Relaxed structures from a DFT study of Ru at the Σ11 (113)[1-10] symmetric tilt grain boundary in fcc Ir

They can include metastable forms and reference structures, such as a clean host or a free molecule. Learned potentials proposed many of the starting structures, and made any amorphous part.

A bicrystal and its third vector (Ir153Ru), relaxed in r2SCAN:
154
Lattice="9.5158 -4.5086 0 0 9.0173 0.0001 0.0002 0.0002 25.7564" pbc="T T T"
Ir 7.478 -2.274 0
Ir 0.681 2.235 -0.001
Ir 3.399 2.234 -0.001
Ir 6.118 2.235 -0.001
Ir 8.836 2.235 0
Ir 2.04 6.743 -0.001
Ir 4.759 6.743 -0.001
Ir 2.04 0.206 1.291
Ir 4.759 0.206 1.291
Ir 7.477 0.206 1.29
Ir 0.681 4.715 1.291
Ir 3.4 4.714 1.29
Ir 6.118 4.715 1.291
Ir 8.837 4.714 1.29
Ir 6.118 -1.836 2.34
Ir 8.838 -1.836 2.339
Ir 2.041 2.673 2.34
Ir 4.758 2.673 2.34
Ir 7.477 2.673 2.339
Ir 0.681 7.182 2.34
Ir 3.4 7.181 2.339
Ir 0.681 0.622 3.556
Ir 3.4 0.623 3.557
Ir 6.118 0.622 3.556
Ir 8.837 0.622 3.556
Ir 2.04 5.131 3.556
Ir 4.759 5.131 3.556
Ir 7.478 5.131 3.556
Ir 4.759 -1.437 4.695
Ir 7.478 -1.438 4.695
Ir 0.679 3.072 4.691
Ir 3.4 3.074 4.698
Ir 6.12 3.072 4.691
Ir 8.837 3.071 4.696
Ir 2.041 7.581 4.695
Ir 8.837 -3.481 5.863
Ir 2.041 1.029 5.864
Ir 4.758 1.029 5.864
Ir 7.478 1.028 5.863
Ir 0.682 5.535 5.864
Ir 3.4 5.533 5.864
Ir 6.117 5.535 5.864
Ir 3.4 -1.03 7.014
Ir 6.119 -1.02 7.014
Ir 8.838 -1.024 7.016
Ir 2.046 3.487 7.025
Ir 4.753 3.486 7.025
Ir 7.477 3.485 7.016
Ir 0.68 7.997 7.014
Ir 7.476 -3.07 8.183
Ir 0.683 1.441 8.184
Ir 6.117 1.441 8.184
Ir 8.839 1.438 8.183
Ir 3.4 1.452 8.189
Ir 2.047 5.939 8.189
Ir 4.752 5.939 8.189
Ir 2.043 -0.619 9.321
Ir 4.756 -0.619 9.321
Ir 7.472 -0.619 9.321
Ir 0.694 3.889 9.321
Ru 3.4 3.89 9.328
Ir 6.105 3.889 9.321
Ir 8.844 3.889 9.322
Ir 6.117 -2.671 10.535
Ir 8.839 -2.67 10.536
Ir 2.046 1.848 10.533
Ir 4.753 1.848 10.533
Ir 7.476 1.838 10.536
Ir 0.683 6.346 10.535
Ir 3.4 6.339 10.532
Ir 0.681 -0.207 11.586
Ir 3.4 -0.196 11.587
Ir 6.118 -0.207 11.586
Ir 8.838 -0.204 11.582
Ir 2.041 4.306 11.578
Ir 4.758 4.306 11.578
Ir 7.477 4.305 11.582
Ir 4.759 -2.232 12.874
Ir 7.477 -2.231 12.876
Ir 0.681 2.278 12.874
Ir 3.4 2.279 12.873
Ir 6.118 2.278 12.874
Ir 8.838 2.277 12.876
Ir 2.041 6.785 12.874
Ir 0.681 -0.202 14.167
Ir 3.4 -0.205 14.167
Ir 6.118 -0.202 14.167
Ir 8.838 -0.202 14.166
Ir 2.042 4.305 14.166
Ir 4.757 4.305 14.166
Ir 7.478 4.307 14.166
Ir 6.118 -2.67 15.215
Ir 8.837 -2.669 15.215
Ir 2.04 1.839 15.215
Ir 4.759 1.839 15.215
Ir 7.478 1.839 15.215
Ir 0.681 6.347 15.215
Ir 3.4 6.347 15.215
Ir 2.04 -0.619 16.432
Ir 4.759 -0.619 16.432
Ir 7.478 -0.62 16.431
Ir 0.681 3.889 16.43
Ir 3.4 3.889 16.433
Ir 6.119 3.889 16.431
Ir 8.837 3.889 16.431
Ir 7.478 -3.069 17.571
Ir 0.681 1.439 17.571
Ir 3.4 1.439 17.571
Ir 6.119 1.439 17.571
Ir 8.838 1.439 17.571
Ir 2.04 5.948 17.571
Ir 4.759 5.948 17.571
Ir 3.4 -1.024 18.739
Ir 6.119 -1.024 18.739
Ir 8.838 -1.024 18.738
Ir 2.04 3.485 18.738
Ir 4.759 3.485 18.738
Ir 7.478 3.485 18.738
Ir 0.681 7.994 18.739
Ir 8.837 -3.482 19.892
Ir 2.04 1.027 19.893
Ir 4.759 1.027 19.893
Ir 7.478 1.027 19.892
Ir 0.681 5.536 19.892
Ir 3.4 5.536 19.893
Ir 6.119 5.536 19.892
Ir 4.759 -1.436 21.06
Ir 7.478 -1.436 21.06
Ir 0.681 3.072 21.06
Ir 3.4 3.072 21.06
Ir 6.119 3.072 21.06
Ir 8.837 3.072 21.06
Ir 2.04 7.581 21.06
Ir 0.681 0.623 22.2
Ir 3.4 0.623 22.2
Ir 6.119 0.623 22.2
Ir 8.837 0.623 22.2
Ir 2.04 5.131 22.2
Ir 4.759 5.131 22.2
Ir 7.478 5.131 22.2
Ir 6.119 -1.835 23.415
Ir 8.837 -1.835 23.416
Ir 2.04 2.673 23.415
Ir 4.759 2.673 23.415
Ir 7.478 2.673 23.416
Ir 0.681 7.182 23.415
Ir 3.4 7.182 23.416
Ir 2.04 0.206 24.465
Ir 4.759 0.206 24.465
Ir 7.478 0.206 24.465
Ir 0.681 4.715 24.465
Ir 3.4 4.715 24.465
Ir 6.119 4.715 24.465
Ir 8.838 4.715 24.465

A bicrystal and its third vector (Ir65Ru), relaxed in r2SCAN:
66
Lattice="4.0782 -4.5086 -0.0002 4.0782 4.5086 0.0002 0 0.0011 25.75" pbc="T T T"
Ir 4.759 -2.276 0.003
Ir 3.399 2.232 0.001
Ir 6.118 2.232 0.003
Ir 2.04 0.205 1.294
Ir 4.758 0.206 1.294
Ir 7.477 0.205 1.294
Ir 3.399 -1.835 2.341
Ir 6.118 -1.835 2.342
Ir 4.758 2.674 2.342
Ir 0.68 0.62 3.559
Ir 3.399 0.622 3.56
Ir 6.118 0.62 3.559
Ir 2.042 -1.438 4.693
Ir 4.756 -1.438 4.693
Ir 3.399 3.073 4.698
Ir 3.399 -3.48 5.866
Ir 2.041 1.029 5.868
Ir 4.757 1.029 5.868
Ir 3.399 -1.027 7.017
Ir 6.124 -1.017 7.024
Ir 4.752 3.492 7.024
Ir 4.753 -3.074 8.191
Ir 3.399 1.45 8.192
Ir 6.123 1.434 8.191
Ir 2.023 -0.616 9.32
Ir 4.776 -0.615 9.32
Ru 7.477 -0.614 9.326
Ir 3.399 -2.675 10.531
Ir 2.044 1.847 10.53
Ir 4.754 1.847 10.53
Ir 0.678 -0.203 11.576
Ir 3.399 -0.198 11.578
Ir 6.121 -0.203 11.576
Ir 2.042 -2.226 12.869
Ir 4.757 -2.226 12.869
Ir 3.4 2.282 12.871
Ir 0.679 -0.199 14.163
Ir 3.4 -0.2 14.162
Ir 6.12 -0.199 14.163
Ir 3.4 -2.667 15.211
Ir 2.04 1.841 15.21
Ir 4.759 1.841 15.21
Ir 2.04 -0.615 16.427
Ir 4.759 -0.615 16.427
Ir 7.478 -0.616 16.43
Ir 4.759 -3.066 17.566
Ir 3.4 1.442 17.566
Ir 6.118 1.442 17.566
Ir 3.4 -1.021 18.735
Ir 6.118 -1.021 18.734
Ir 4.759 3.488 18.734
Ir 3.4 -3.48 19.888
Ir 2.04 1.029 19.888
Ir 4.759 1.029 19.888
Ir 2.04 -1.434 21.057
Ir 4.759 -1.434 21.057
Ir 3.399 3.074 21.057
Ir 0.681 0.623 22.196
Ir 3.399 0.622 22.196
Ir 6.118 0.623 22.196
Ir 3.399 -1.833 23.412
Ir 6.118 -1.833 23.411
Ir 4.759 2.676 23.411
Ir 2.04 0.208 24.461
Ir 4.759 0.208 24.46
Ir 7.477 0.207 24.461

A bicrystal and its third vector (Ir21Ru), relaxed in r2SCAN:
22
Lattice="2.7188 0 0 1.3594 4.5086 0.0004 0 0.0023 25.7268" pbc="T T T"
Ir 0.679 2.237 0.005
Ir 2.038 0.207 1.295
Ir 2.038 2.674 2.343
Ir 0.679 0.623 3.561
Ir 3.397 3.072 4.693
Ir 2.038 1.032 5.872
Ir 2.038 3.492 7.027
Ir 0.679 1.439 8.198
Ru 3.397 3.895 9.315
Ir 2.038 1.846 10.511
Ir 2.038 4.305 11.553
Ir 3.398 2.285 12.848
Ir 2.038 4.311 14.145
Ir 2.038 1.843 15.19
Ir 3.398 3.893 16.41
Ir 0.679 1.444 17.546
Ir 2.038 3.49 18.715
Ir 2.038 1.033 19.868
Ir 3.398 3.079 21.036
Ir 0.679 0.629 22.176
Ir 2.038 2.68 23.391
Ir 2.038 0.214 24.44
